Relaxed structures from a DFT study of these cases:
- MoO2Cl2 adsorbed on a full inhibitor layer of (diethylamino)trimethylsilane (bound by SiMe3(NEt2) + H* → SiC3H9* + C4H11N; 2.8 per nm²) on amorphous SiO2 with 4.1 OH per nm²
- the reaction O-H* + MoO2Cl2 → O-MoO2Cl* + HCl at a full inhibitor layer of (diethylamino)trimethylsilane (bound by SiMe3(NEt2) + H* → SiC3H9* + C4H11N; 2.8 per nm²) on amorphous SiO2 with 4.1 OH per nm²
- the reaction O-[C3H9Si]* + MoO2Cl2 → O-MoOCl2(O[C3H9Si])* at a full inhibitor layer of (diethylamino)trimethylsilane (bound by SiMe3(NEt2) + H* → SiC3H9* + C4H11N; 2.8 per nm²) on amorphous SiO2 with 4.1 OH per nm²
- MoO2Cl2 adsorbed on a full inhibitor layer of (diethylamino)trimethylsilane (bound by SiMe3(NEt2) + H* → SiC3H9* + C4H11N; 2.8 per nm²), less one molecule per cell, on amorphous SiO2 with 4.1 OH per nm²
- the reaction O-H* + MoO2Cl2 → O-MoO2Cl* + HCl at a full inhibitor layer of (diethylamino)trimethylsilane (bound by SiMe3(NEt2) + H* → SiC3H9* + C4H11N; 2.8 per nm²), less one molecule per cell, on amorphous SiO2 with 4.1 OH per nm²
- the reaction O-[C3H9Si]* + MoO2Cl2 → O-MoO2Cl* + [C3H9Si]Cl at a full inhibitor layer of (diethylamino)trimethylsilane (bound by SiMe3(NEt2) + H* → SiC3H9* + C4H11N; 2.8 per nm²), less one molecule per cell, on amorphous SiO2 with 4.1 OH per nm²

They can include metastable forms and reference structures, such as a clean host or a free molecule. Learned potentials proposed many of the starting structures, and made any amorphous part.

A slab (C12Cl2H44MoO62Si33), relaxed in r2SCAN+rVV10 with the first 34 atoms held:
154
Lattice="12.0481 0 0 -0.1842 12.0409 0 0 0 30" pbc="T T F"
H 6.495 8.504 6
H 1.397 2.37 6.221
H 5.891 4.253 6.189
H 11.44 11.547 6.235
O 0.269 11.591 6.618
O 0.771 2.226 6.933
O 8.161 3.645 7.092
H 10.633 4.226 7.212
Si 6.606 3.958 7.436
Si 6.571 8.685 7.449
Si 0.771 0.764 7.654
O 7.192 10.182 7.744
H 2.94 4.14 7.884
Si 9.444 3.98 8.027
O 5.941 2.668 8.148
O 7.549 7.546 8.092
O 5.076 8.57 8.086
O 2.237 0.405 8.21
O 6.488 5.182 8.481
O 9.145 0.083 8.704
O 11.695 0.874 8.784
O 9.067 5.368 8.81
O 3.884 10.753 8.875
O 9.703 2.679 8.951
Si 7.654 6.183 8.968
Si 7.948 10.878 9.001
Si 3.326 0.06 9.346
Si 10.2 1.178 9.301
Si 4.285 9.267 9.312
O 8.806 9.659 9.647
O 2.968 8.441 9.835
O 6.863 11.426 10.101
O 5.329 9.28 10.562
O 2.308 11.819 10.685
Si 3.003 4.298 9.328
O 2.994 5.893 9.461
O 4.469 1.166 9.663
Si 5.356 2.523 9.661
O 4.371 3.75 9.984
O 1.794 3.592 10.148
O 7.304 6.457 10.511
Si 2.852 7.023 10.574
O 6.53 2.658 10.779
O 10.325 1.091 10.907
Si 9.207 9.477 11.214
O 1.413 6.791 11.295
O 11.728 3.27 11.547
O 10.691 10.002 11.499
O 4.143 7.038 11.562
Si 1.296 3.31 11.665
O 9.017 7.96 11.73
Si 7.109 11.478 11.724
O 9.037 3.173 11.762
Si 10.447 2.361 11.92
Si 7.678 7.073 11.942
Si 4.979 8.398 11.919
Si 7.585 2.472 11.993
Si 1.982 0.291 12.122
O 7.873 0.888 12.076
O 8.215 10.382 12.093
O 1.963 1.923 12.216
O 0.288 11.845 12.326
O 6.423 7.949 12.503
O 1.707 4.566 12.642
Si 1.18 6.106 12.751
Si 11.402 10.632 12.805
O 5.924 11.2 12.797
O 3.992 9.248 12.879
O 7.981 5.893 12.996
O 2.696 11.584 13.242
O 11.708 6.087 13.347
O 10.741 1.839 13.411
O 0.248 9.399 13.356
O 7.073 2.892 13.477
O 1.915 7.18 13.74
O 10.372 11.277 13.898
Si 3.352 10.277 13.952
O 4.621 5.999 14.173
Si 1.13 8.481 14.354
Si 5.917 11.364 14.439
Si 10.258 0.743 14.496
Si 8.517 5.659 14.496
O 9.149 4.181 14.674
O 6.121 0.893 14.787
O 8.707 1.092 14.782
Si 7.34 1.962 14.808
Si 11.266 6.485 14.876
O 9.666 6.753 14.862
O 2.286 9.472 14.896
O 4.477 10.832 14.944
H 9.967 4.123 15.185
O 5.629 8.263 15.178
O 7.086 10.6 15.226
H 4.63 4.026 15.321
O 0.038 7.813 15.365
H 2.129 0.327 15.456
O 7.223 5.882 15.492
Mo 5.496 6.618 15.463
H 4.115 2.402 15.657
O 11.07 0.938 15.864
H 1.762 1.97 15.949
O 11.584 5.264 15.883
C 4.418 3.336 16.139
H 11.621 10.128 16.103
O 7.185 2.759 16.198
C 1.808 0.937 16.302
H 9.436 8.989 16.297
H 3.564 3.716 16.7
H 8.121 7.887 16.698
Si 7.389 10.273 16.833
Si 0.156 0.382 16.94
C 8.568 8.85 16.943
H 2.587 0.87 17.065
C -0.131 10.569 17.055
Si 5.88 2.922 17.21
H 4.918 10.018 17.206
H 9.269 11.816 17.237
H 0.835 10.142 17.335
H 10.097 3.103 17.438
Cl 4.271 6.512 17.372
H 5.21 0.55 17.483
H 7.95 0.641 17.469
H 1.363 3.428 17.525
Si 11.581 5.115 17.555
C 8.256 11.722 17.621
H 9.186 4.595 17.659
H 1.958 5.072 17.775
C 5.827 9.884 17.793
H 11.182 10.248 17.796
C 10.097 4.067 17.954
C 1.163 4.37 18.035
H 6.814 5.086 17.979
H 10.522 7.31 17.995
H 8.918 8.791 17.978
H 0.23 7.424 18.122
H 5.847 8.847 18.134
C 5.434 1.382 18.153
C 11.417 6.789 18.34
C 6.425 4.192 18.469
C 11.847 1.072 18.632
H 4.524 1.593 18.725
H 11.958 2.151 18.707
H 5.752 10.513 18.682
H 8.321 11.54 18.699
H 6.199 1.063 18.861
H 10.837 0.811 18.954
H 10.029 3.87 19.028
H 7.231 3.742 19.058
H 1.217 4.192 19.112
H 5.611 4.472 19.14
H 0.498 0.615 19.34
H 11.333 6.684 19.425
H 7.391 5.919 19.705
Cl 7.95 6.899 20.325

A slab (C12ClH43MoO62Si33), relaxed in r2SCAN+rVV10 with the first 34 atoms held:
152
Lattice="12.0481 0 0 -0.1842 12.0409 0 0 0 30" pbc="T T F"
H 6.495 8.504 6
H 1.397 2.37 6.221
H 5.891 4.253 6.189
H 11.44 11.547 6.235
O 0.269 11.591 6.618
O 0.771 2.226 6.933
O 8.161 3.645 7.092
H 10.633 4.226 7.212
Si 6.606 3.958 7.436
Si 6.571 8.685 7.449
Si 0.771 0.764 7.654
O 7.192 10.182 7.744
H 2.94 4.14 7.884
Si 9.444 3.98 8.027
O 5.941 2.668 8.148
O 7.549 7.546 8.092
O 5.076 8.57 8.086
O 2.237 0.405 8.21
O 6.488 5.182 8.481
O 9.145 0.083 8.704
O 11.695 0.874 8.784
O 9.067 5.368 8.81
O 3.884 10.753 8.875
O 9.703 2.679 8.951
Si 7.654 6.183 8.968
Si 7.948 10.878 9.001
Si 3.326 0.06 9.346
Si 10.2 1.178 9.301
Si 4.285 9.267 9.312
O 8.806 9.659 9.647
O 2.968 8.441 9.835
O 6.863 11.426 10.101
O 5.329 9.28 10.562
O 2.308 11.819 10.685
Si 3.005 4.297 9.328
O 2.997 5.892 9.461
O 4.468 1.166 9.664
Si 5.357 2.521 9.662
O 4.373 3.75 9.985
O 1.797 3.591 10.148
O 7.302 6.458 10.51
Si 2.852 7.023 10.573
O 6.528 2.651 10.783
O 10.326 1.092 10.907
Si 9.207 9.475 11.213
O 1.412 6.789 11.291
O 11.727 3.273 11.543
O 10.69 10.001 11.502
O 4.142 7.039 11.563
Si 1.295 3.31 11.664
O 9.017 7.959 11.728
Si 7.11 11.477 11.724
O 9.035 3.172 11.764
Si 10.447 2.363 11.919
Si 7.677 7.074 11.941
Si 4.978 8.398 11.919
Si 7.584 2.468 11.998
Si 1.981 0.289 12.121
O 7.879 0.884 12.08
O 8.212 10.378 12.094
O 1.958 1.921 12.217
O 0.29 11.837 12.332
O 6.423 7.95 12.504
O 1.704 4.565 12.642
Si 1.178 6.106 12.747
Si 11.398 10.63 12.809
O 5.925 11.204 12.798
O 3.992 9.247 12.88
O 7.982 5.895 12.994
O 2.698 11.583 13.239
O 11.706 6.086 13.344
O 10.744 1.844 13.41
O 0.232 9.393 13.373
O 7.073 2.884 13.482
O 1.914 7.179 13.737
O 10.368 11.281 13.898
Si 3.351 10.276 13.953
O 4.62 5.981 14.161
Si 1.127 8.475 14.359
Si 5.919 11.361 14.441
Si 10.268 0.749 14.498
Si 8.513 5.661 14.495
O 9.146 4.182 14.664
O 6.138 0.885 14.805
O 8.722 1.101 14.8
Si 7.348 1.965 14.82
Si 11.264 6.475 14.875
O 9.665 6.752 14.868
O 2.282 9.472 14.896
O 4.477 10.833 14.943
H 9.969 4.121 15.167
O 5.611 8.248 15.179
O 7.082 10.58 15.225
H 2.03 0.358 15.324
H 4.627 4.005 15.317
O 0.048 7.792 15.376
O 7.218 5.88 15.487
Mo 5.485 6.6 15.457
H 4.132 2.387 15.702
O 11.103 0.938 15.857
O 11.573 5.24 15.871
H 11.472 10.085 16.071
H 1.951 1.852 16.236
O 7.194 2.77 16.204
C 4.429 3.337 16.157
C 1.843 0.77 16.317
H 9.381 8.911 16.378
H 3.577 3.727 16.712
H 8.021 7.86 16.752
Si 7.356 10.269 16.839
Si 0.155 0.305 16.928
H 2.63 0.398 16.979
C 8.49 8.811 16.999
C 11.809 10.5 17.02
Si 5.902 2.959 17.232
H 4.876 10.157 17.217
H 9.252 11.806 17.206
H 10.205 2.945 17.346
H 0.704 10.013 17.281
Cl 4.239 6.502 17.355
H 5.257 0.579 17.51
H 7.937 0.63 17.472
H 1.394 3.46 17.52
Si 11.535 5.045 17.536
H 9.17 4.351 17.575
C 8.247 11.711 17.613
H 1.913 5.119 17.825
C 5.775 9.928 17.788
H 11.068 10.216 17.772
C 10.116 3.895 17.879
C 1.141 4.38 18.047
H 10.321 7.151 18.003
H 8.813 8.76 18.044
H 6.839 5.141 18.058
H 0.013 7.391 18.141
H 5.72 8.873 18.065
C 5.459 1.417 18.179
C 11.249 6.692 18.348
C 6.434 4.226 18.491
C 11.888 0.992 18.63
H 4.536 1.62 18.733
H 0.059 2.053 18.726
H 5.749 10.51 18.711
H 8.338 11.531 18.689
H 10.851 0.829 18.931
H 6.216 1.112 18.902
H 10.043 3.668 18.946
H 7.22 3.779 19.106
H 1.173 4.176 19.12
H 5.608 4.498 19.151
H 0.479 0.455 19.338
H 11.175 6.567 19.432

A slab (C12Cl2H44MoO62Si33), relaxed in r2SCAN+rVV10 with the first 34 atoms held:
154
Lattice="12.0481 0 0 -0.1842 12.0409 0 0 0 30" pbc="T T F"
H 6.495 8.504 6
H 1.397 2.37 6.221
H 5.891 4.253 6.189
H 11.44 11.547 6.235
O 0.269 11.591 6.618
O 0.771 2.226 6.933
O 8.161 3.645 7.092
H 10.633 4.226 7.212
Si 6.606 3.958 7.436
Si 6.571 8.685 7.449
Si 0.771 0.764 7.654
O 7.192 10.182 7.744
H 2.94 4.14 7.884
Si 9.444 3.98 8.027
O 5.941 2.668 8.148
O 7.549 7.546 8.092
O 5.076 8.57 8.086
O 2.237 0.405 8.21
O 6.488 5.182 8.481
O 9.145 0.083 8.704
O 11.695 0.874 8.784
O 9.067 5.368 8.81
O 3.884 10.753 8.875
O 9.703 2.679 8.951
Si 7.654 6.183 8.968
Si 7.948 10.878 9.001
Si 3.326 0.06 9.346
Si 10.2 1.178 9.301
Si 4.285 9.267 9.312
O 8.806 9.659 9.647
O 2.968 8.441 9.835
O 6.863 11.426 10.101
O 5.329 9.28 10.562
O 2.308 11.819 10.685
Si 3.007 4.308 9.328
O 3.046 5.902 9.472
O 4.476 1.158 9.663
Si 5.358 2.517 9.663
O 4.36 3.732 9.99
O 1.772 3.644 10.143
O 7.296 6.465 10.514
Si 2.859 7.028 10.582
O 6.525 2.658 10.793
O 10.335 1.099 10.902
Si 9.182 9.466 11.217
O 1.415 6.793 11.281
O 10.665 10.01 11.459
O 11.724 3.276 11.573
O 4.12 7.06 11.615
Si 1.288 3.342 11.662
O 9.001 7.953 11.742
Si 7.106 11.481 11.722
O 9.046 3.169 11.773
Si 10.453 2.348 11.94
Si 4.977 8.418 11.932
O 7.925 0.875 12.017
Si 7.604 2.45 11.984
Si 7.664 7.057 11.963
Si 1.963 0.337 12.091
O 8.177 10.355 12.106
O 1.983 1.963 12.19
O 0.256 11.916 12.228
O 6.408 7.946 12.531
O 1.703 4.585 12.651
Si 1.168 6.122 12.74
Si 11.463 10.637 12.706
O 5.914 11.294 12.813
O 4.014 9.301 12.893
O 7.963 5.872 13.007
O 0.447 9.444 13.085
O 2.649 11.637 13.231
O 11.691 6.137 13.297
O 10.751 1.779 13.414
O 7.1 2.784 13.496
O 1.915 7.18 13.745
Si 3.308 10.335 13.928
O 10.496 11.194 13.896
Si 1.141 8.543 14.232
Si 10.316 0.648 14.484
O 9.383 4.203 14.501
Si 8.586 5.619 14.479
Si 5.879 11.34 14.463
O 8.728 0.885 14.691
Si 7.428 1.84 14.792
Si 11.249 6.618 14.805
O 9.652 6.816 14.797
O 2.257 9.517 14.869
O 4.403 10.897 14.942
O 6.19 0.824 14.961
H 5.657 7.521 14.955
O -0.084 8.045 15.163
O 6.89 10.325 15.192
H 9.943 4.061 15.275
H 1.931 0.312 15.474
O 7.447 5.608 15.625
H 5.314 4.483 15.74
H 7.001 6.434 15.833
H 4.385 8.337 15.846
O 11.06 0.893 15.879
H 4.016 3.308 15.947
O 11.739 5.572 15.927
C 5.404 7.952 15.928
O 7.479 2.745 16.135
H 3.723 5.023 16.279
H 8.841 8.417 16.349
H 11.628 9.976 16.307
H 1.928 1.777 16.447
C 4.456 4.218 16.361
C 1.759 0.698 16.481
H 2.457 6.807 16.464
Si 6.536 9.337 16.495
H 5.357 7.147 16.671
Si 0.031 0.307 17.054
H 2.516 0.256 17.134
C 8.162 8.724 17.146
C 11.63 10.522 17.248
C 1.817 7.014 17.325
H 1.491 8.053 17.26
Si 0.372 5.835 17.437
H 1.918 3.918 17.505
O 9.5 3.876 17.546
H 4.638 10.579 17.495
H 0.238 3.41 17.637
H 8.643 9.529 17.706
H 10.669 10.339 17.733
H 8.034 7.88 17.83
C 5.614 10.234 17.842
H 5.129 1.476 17.89
Mo 8.078 3.061 17.882
H 0.357 10.095 17.89
Cl 8.391 0.756 17.95
C 0.958 4.157 17.967
Si 5.001 3.938 18.121
O 6.683 4.208 18.144
H 10.759 7.506 18.141
H 2.435 6.919 18.221
H 6.166 11.087 18.236
C 4.733 2.172 18.637
C 11.139 6.572 18.563
C 11.709 1.084 18.714
H 3.66 1.972 18.715
H 11.164 2.024 18.654
H 10.295 5.902 18.727
H 5.446 9.54 18.672
H 1.062 4.065 19.05
H 4.602 6.175 19.088
H 11.106 0.405 19.319
H 0.591 1.279 19.255
C 4.365 5.148 19.376
H 3.283 5.067 19.491
H 11.579 6.808 19.536
H 5.188 1.945 19.603
Cl 8.342 2.914 20.197
H 4.827 4.954 20.346

A slab (C12Cl2H44MoO62Si33), relaxed in r2SCAN+rVV10 with the first 34 atoms held:
154
Lattice="12.0481 0 0 -0.1842 12.0409 0 0 0 30" pbc="T T F"
H 6.495 8.504 6
H 1.397 2.37 6.221
H 5.891 4.253 6.189
H 11.44 11.547 6.235
O 0.269 11.591 6.618
O 0.771 2.226 6.933
O 8.161 3.645 7.092
H 10.633 4.226 7.212
Si 6.606 3.958 7.436
Si 6.571 8.685 7.449
Si 0.771 0.764 7.654
O 7.192 10.182 7.744
H 2.94 4.14 7.884
Si 9.444 3.98 8.027
O 5.941 2.668 8.148
O 7.549 7.546 8.092
O 5.076 8.57 8.086
O 2.237 0.405 8.21
O 6.488 5.182 8.481
O 9.145 0.083 8.704
O 11.695 0.874 8.784
O 9.067 5.368 8.81
O 3.884 10.753 8.875
O 9.703 2.679 8.951
Si 7.654 6.183 8.968
Si 7.948 10.878 9.001
Si 3.326 0.06 9.346
Si 10.2 1.178 9.301
Si 4.285 9.267 9.312
O 8.806 9.659 9.647
O 2.968 8.441 9.835
O 6.863 11.426 10.101
O 5.329 9.28 10.562
O 2.308 11.819 10.685
Si 3.007 4.305 9.328
O 3.039 5.9 9.472
O 4.475 1.159 9.663
Si 5.359 2.517 9.663
O 4.363 3.735 9.989
O 1.777 3.632 10.145
O 7.298 6.466 10.513
Si 2.857 7.027 10.582
O 6.528 2.658 10.789
O 10.339 1.099 10.902
Si 9.178 9.472 11.22
O 1.413 6.79 11.282
O 10.659 10.019 11.469
O 11.731 3.272 11.578
O 4.121 7.058 11.611
Si 1.296 3.333 11.665
O 9.003 7.958 11.742
Si 7.102 11.49 11.721
O 9.051 3.174 11.762
Si 10.456 2.349 11.939
Si 4.983 8.411 11.931
O 7.93 0.881 12.018
Si 7.609 2.458 11.979
Si 7.673 7.055 11.962
Si 1.966 0.327 12.095
O 8.164 10.356 12.106
O 1.988 1.954 12.196
O 0.259 11.909 12.246
O 6.412 7.936 12.532
O 1.715 4.581 12.648
Si 1.172 6.115 12.741
Si 11.451 10.641 12.724
O 5.899 11.321 12.801
O 4.03 9.29 12.903
O 7.985 5.868 12.997
O 0.417 9.441 13.125
O 2.656 11.618 13.227
O 11.698 6.113 13.308
O 10.741 1.783 13.415
O 7.105 2.809 13.487
O 1.917 7.178 13.74
Si 3.318 10.323 13.935
O 10.472 11.208 13.9
Si 1.139 8.531 14.249
Si 5.87 11.383 14.45
Si 10.294 0.661 14.491
O 9.383 4.179 14.507
Si 8.585 5.596 14.477
O 8.708 0.909 14.701
Si 7.417 1.874 14.793
Si 11.258 6.583 14.82
O 9.66 6.779 14.822
O 6.16 0.872 14.939
O 2.266 9.502 14.872
O 4.411 10.899 14.944
H 5.742 7.64 15.046
H 9.996 4.068 15.245
O -0.07 8.005 15.187
O 6.923 10.407 15.168
H 1.915 0.609 15.281
O 7.416 5.569 15.587
H 4.836 3.693 15.652
H 6.837 6.33 15.681
O 11.031 0.901 15.89
O 11.756 5.53 15.938
C 5.526 8.044 16.04
H 4.485 8.374 16.02
O 7.455 2.774 16.138
H 4.443 5.355 16.094
H 11.671 10.111 16.087
C 1.764 0.957 16.305
H 1.809 2.049 16.282
H 3.233 4.081 16.276
H 8.912 8.51 16.303
C 4.297 4.311 16.373
H 2.513 6.567 16.494
Si 6.644 9.47 16.523
H 5.578 7.248 16.792
H 2.606 0.591 16.896
Si 0.128 0.367 16.969
C -0.137 10.555 17.05
C 8.31 8.923 17.114
H 1.655 7.959 17.167
C 1.878 6.903 17.317
H 0.811 10.133 17.393
Si 0.321 5.883 17.464
H 8.845 9.782 17.527
H 4.745 10.707 17.523
O 9.401 4.049 17.561
H 5.086 1.506 17.673
H 11.135 10.238 17.749
H 1.583 3.774 17.848
Mo 8.005 3.185 17.88
H 10.834 7.76 17.913
H 8.232 8.167 17.899
C 5.733 10.391 17.862
Cl 8.46 0.91 18.033
H 11.891 3.571 18.028
Si 4.9 3.944 18.092
O 6.562 4.289 18.077
C 0.676 4.239 18.238
H 2.461 6.819 18.238
H 6.274 11.264 18.225
C 11.097 6.833 18.427
C 4.72 2.136 18.489
H 3.664 1.891 18.636
H 10.185 6.254 18.578
C 11.833 1.01 18.689
H 11.14 1.848 18.715
H 5.591 9.715 18.712
H 0.709 1.332 19.177
H 11.392 0.219 19.298
H 0.771 4.313 19.324
H 4.453 6.076 19.254
H 5.25 1.865 19.406
C 4.24 5.024 19.447
H 11.493 7.105 19.41
H 3.161 4.908 19.566
Cl 8.193 3.12 20.21
H 4.718 4.752 20.391

A slab (C9Cl2H36MoO62Si32), relaxed in r2SCAN+rVV10 with the first 34 atoms held:
142
Lattice="12.0481 0 0 -0.1842 12.0409 0 0 0 27.5" pbc="T T F"
H 6.495 8.504 6
H 1.397 2.37 6.221
H 5.891 4.253 6.189
H 11.44 11.547 6.235
O 0.269 11.591 6.618
O 0.771 2.226 6.933
O 8.161 3.645 7.092
H 10.633 4.226 7.212
Si 6.606 3.958 7.436
Si 6.571 8.685 7.449
Si 0.771 0.764 7.654
O 7.192 10.182 7.743
H 2.94 4.14 7.884
Si 9.444 3.98 8.027
O 5.941 2.668 8.148
O 7.549 7.546 8.092
O 5.076 8.57 8.086
O 2.237 0.405 8.21
O 6.488 5.182 8.481
O 9.145 0.083 8.704
O 11.695 0.874 8.784
O 9.067 5.368 8.81
O 3.884 10.753 8.875
O 9.703 2.679 8.951
Si 7.654 6.183 8.968
Si 7.948 10.878 9
Si 3.326 0.06 9.347
Si 10.2 1.178 9.301
Si 4.285 9.267 9.312
O 8.806 9.659 9.647
O 2.968 8.441 9.835
O 6.863 11.426 10.101
O 5.329 9.28 10.562
O 2.308 11.819 10.685
Si 3.009 4.305 9.331
O 3.008 5.899 9.481
O 4.47 1.164 9.663
Si 5.358 2.519 9.659
O 4.376 3.747 9.987
O 1.796 3.61 10.15
O 7.278 6.46 10.509
Si 2.844 7.029 10.593
O 6.545 2.642 10.764
O 10.35 1.1 10.906
Si 9.219 9.48 11.208
O 1.409 6.788 11.322
O 10.704 10.006 11.488
O 11.748 3.281 11.573
O 4.131 7.049 11.598
O 9.058 3.184 11.748
Si 1.316 3.326 11.674
O 9.009 7.96 11.695
Si 7.124 11.478 11.72
Si 10.465 2.367 11.924
Si 7.665 7.089 11.931
Si 4.971 8.415 11.923
Si 7.614 2.463 11.965
Si 2.004 0.3 12.129
O 7.916 0.881 12.059
O 8.215 10.37 12.09
O 1.985 1.932 12.198
O 0.319 11.839 12.368
O 6.413 7.975 12.528
O 1.742 4.575 12.653
Si 1.21 6.115 12.798
Si 11.4 10.633 12.809
O 5.935 11.224 12.792
O 3.999 9.273 12.882
O 7.972 5.951 13.025
O 2.757 11.642 13.255
O 10.715 1.856 13.425
O 7.1 2.869 13.446
O 0.233 9.39 13.366
O 11.773 6.055 13.468
O 1.962 7.22 13.738
O 10.321 11.29 13.84
Si 3.375 10.313 13.958
Si 1.165 8.513 14.362
Si 5.957 11.33 14.441
Si 10.242 0.736 14.497
H 4.364 3.43 14.57
Si 8.344 6.189 14.589
O 9.695 7.096 14.648
H 5.261 4.951 14.677
O 6.13 0.855 14.826
O 8.702 1.138 14.831
H 1.846 1.7 14.807
Si 7.305 1.954 14.789
H 6.632 7.582 14.839
Si 11.217 6.643 14.896
O 2.29 9.535 14.886
O 4.538 10.763 14.961
H 0.886 3.139 15.183
O 7.136 10.513 15.155
C 4.673 4.229 15.25
O 8.768 4.827 15.348
O 7.113 6.918 15.345
O 0.119 7.852 15.413
C 1.434 2.301 15.621
H 3.768 4.739 15.592
H 8.113 4.187 15.712
O 11.068 0.812 15.854
O 7.094 2.939 16.059
H 10.359 5.042 16.087
O 11.217 5.528 16.112
H 2.275 2.716 16.176
H 9.898 9.887 16.227
H 1.425 11.199 16.509
Si 0.347 1.281 16.731
Si 5.641 3.568 16.696
H 9.093 8.376 16.66
Si 7.515 10.279 16.786
H 4.453 1.39 16.92
C 9.161 9.437 16.896
H 6.014 8.312 17.078
C 1.037 11.801 17.333
H 8.663 0.469 17.359
H 6.742 5.67 17.43
H 6.902 0.485 17.518
Cl 1.759 5.371 17.502
H 5.198 9.816 17.531
C 4.718 2.218 17.58
C 6.15 9.28 17.562
C 7.613 11.921 17.663
H 11.133 3.103 17.783
C 6.146 4.885 17.894
H 9.544 9.523 17.916
H 0.372 11.166 17.923
H 2.07 0.035 17.966
H 3.794 2.636 17.991
C 11.758 2.288 18.157
H 5.253 5.358 18.31
O 11.697 7.655 18.314
H 5.295 1.824 18.42
Mo 11.797 5.99 18.451
Cl 9.611 5.251 18.557
H 6.389 9.088 18.611
H 0.527 2.715 18.746
H 6.715 4.462 18.725
H 7.702 11.728 18.737
H 11.135 1.696 18.831
O 0.148 5.715 20.055

A slab (C9Cl2H36MoO62Si32), relaxed in r2SCAN+rVV10 with the first 34 atoms held:
142
Lattice="12.0481 0 0 -0.1842 12.0409 0 0 0 27.5" pbc="T T F"
H 6.495 8.504 6
H 1.397 2.37 6.221
H 5.891 4.253 6.189
H 11.44 11.547 6.235
O 0.269 11.591 6.618
O 0.771 2.226 6.933
O 8.161 3.645 7.092
H 10.633 4.226 7.212
Si 6.606 3.958 7.436
Si 6.571 8.685 7.449
Si 0.771 0.764 7.654
O 7.192 10.182 7.743
H 2.94 4.14 7.884
Si 9.444 3.98 8.027
O 5.941 2.668 8.148
O 7.549 7.546 8.092
O 5.076 8.57 8.086
O 2.237 0.405 8.21
O 6.488 5.182 8.481
O 9.145 0.083 8.704
O 11.695 0.874 8.784
O 9.067 5.368 8.81
O 3.884 10.753 8.875
O 9.703 2.679 8.951
Si 7.654 6.183 8.968
Si 7.948 10.878 9
Si 3.326 0.06 9.347
Si 10.2 1.178 9.301
Si 4.285 9.267 9.312
O 8.806 9.659 9.647
O 2.968 8.441 9.835
O 6.863 11.426 10.101
O 5.329 9.28 10.562
O 2.308 11.819 10.685
Si 3.016 4.301 9.329
O 3.043 5.897 9.455
O 4.472 1.16 9.66
Si 5.359 2.513 9.658
O 4.377 3.739 9.992
O 1.799 3.616 10.153
O 7.288 6.449 10.516
Si 2.863 7.02 10.57
O 6.544 2.629 10.765
O 10.34 1.093 10.906
Si 9.215 9.473 11.208
O 1.415 6.779 11.26
O 10.699 10.005 11.485
O 11.738 3.272 11.559
O 4.139 7.04 11.587
O 9.047 3.179 11.739
Si 1.306 3.326 11.672
O 9.01 7.955 11.699
Si 7.118 11.469 11.719
Si 10.454 2.365 11.918
Si 7.67 7.077 11.943
Si 4.972 8.409 11.921
Si 7.609 2.455 11.968
Si 1.996 0.295 12.132
O 7.905 0.871 12.08
O 8.206 10.36 12.088
O 1.969 1.93 12.208
O 0.312 11.826 12.372
O 6.413 7.968 12.528
O 1.708 4.587 12.645
Si 1.182 6.134 12.736
Si 11.378 10.632 12.814
O 5.921 11.204 12.781
O 3.992 9.259 12.881
O 7.977 5.956 13.055
O 11.72 6.154 13.325
O 2.749 11.629 13.253
O 10.69 1.864 13.424
O 7.099 2.872 13.448
O 0.182 9.385 13.4
O 1.944 7.222 13.691
O 10.279 11.296 13.819
Si 3.356 10.295 13.956
Si 1.139 8.493 14.352
Si 5.938 11.316 14.427
Si 10.229 0.734 14.491
H 4.345 3.463 14.488
Si 8.329 6.197 14.63
H 5.208 4.997 14.67
O 9.701 7.064 14.709
O 6.116 0.844 14.796
Si 7.285 1.949 14.787
Si 11.224 6.555 14.843
H 6.644 7.633 14.793
O 8.698 1.16 14.869
O 2.269 9.514 14.878
H 0.626 3.241 14.976
O 4.522 10.748 14.957
C 4.621 4.244 15.202
O 7.122 10.515 15.152
O 7.098 6.98 15.336
H 1.881 2.048 15.357
O 8.684 4.845 15.43
O 0.13 7.772 15.41
H 3.695 4.72 15.534
H 8.006 4.203 15.728
O 11.119 0.764 15.815
C 1.131 2.718 15.789
O 11.391 5.324 15.864
H 10.565 4.844 16.024
O 7.018 2.921 16.058
H 1.653 3.476 16.378
H 9.285 8.645 16.352
H 9.947 10.274 16.513
Si 5.553 3.549 16.654
H 4.38 1.365 16.805
Si 11.979 1.756 16.833
Si 7.493 10.301 16.784
C 9.193 9.583 16.897
H 9.945 3.172 17.074
H 6.113 8.243 17.095
Cl 2.483 6.758 17.322
H 8.454 0.564 17.364
H 6.586 5.673 17.405
H 1.58 0.05 17.536
C 4.58 2.199 17.481
H 5.197 9.71 17.473
H 6.701 0.423 17.555
C 6.176 9.231 17.551
O 0.642 9.511 17.605
C 10.737 2.816 17.738
C 7.465 11.939 17.678
H 3.615 2.603 17.801
C 6.058 4.845 17.88
H 9.434 9.384 17.946
C 0.841 0.677 18.038
H 11.2 3.687 18.207
O 11.359 7.228 18.225
Mo 0.811 7.975 18.256
H 5.085 1.814 18.369
H 5.178 5.259 18.378
H 10.248 2.231 18.522
H 0.159 0.016 18.576
H 6.705 4.417 18.649
H 6.392 9.09 18.614
H 7.591 11.745 18.748
H 1.367 1.291 18.775
Cl 1.373 8.239 20.419
